Relaxed crystal structures

La2RuZn (P21/m), relaxed in r2SCAN:
{"group": "P2_1/m", "cell": {"a": 6.233, "b": 4.042, "c": 8.605, "beta": 110.4}, "sites": [["La", "2e", 0.1842, 0.25, 0.4071], ["La", "2e", 0.7288, 0.25, 0.9524], ["Ru", "2e", 0.1105, 0.25, 0.7784], ["Zn", "2e", 0.6472, 0.25, 0.284]]}

Sr2AgZn (Amm2), relaxed in r2SCAN:
{"group": "Amm2", "cell": {"a": 4.633, "b": 4.573, "c": 11.939}, "sites": [["Sr", "2a", 0, 0, 0], ["Sr", "2b", 0.5, 0, 0.2839], ["Ag", "2a", 0, 0, 0.7014], ["Zn", "2b", 0.5, 0, 0.5807]]}

ZnGeSb2 (I-42d), relaxed in r2SCAN:
{"group": "I-42d", "cell": {"a": 6.12, "c": 12.157}, "sites": [["Zn", "4a", 0, 0, 0], ["Ge", "4b", 0, 0, 0.5], ["Sb", "8d", 0.2459, 0.25, 0.125]]}

Pr2PtZn (P21/m), relaxed in r2SCAN:
{"group": "P2_1/m", "cell": {"a": 6.053, "b": 4.587, "c": 7.9, "beta": 112.11}, "sites": [["Pr", "2e", 0.1834, 0.25, 0.4169], ["Pr", "2e", 0.7161, 0.25, 0.9317], ["Pt", "2e", 0.154, 0.25, 0.7873], ["Zn", "2e", 0.63, 0.25, 0.2912]]}

Pr2PtZn (Fm-3m), relaxed in r2SCAN:
{"group": "Fm-3m", "cell": {"a": 7.322}, "sites": [["Pr", "8c", 0.25, 0.25, 0.25], ["Pt", "4a", 0, 0, 0], ["Zn", "4b", 0.5, 0.5, 0.5]]}
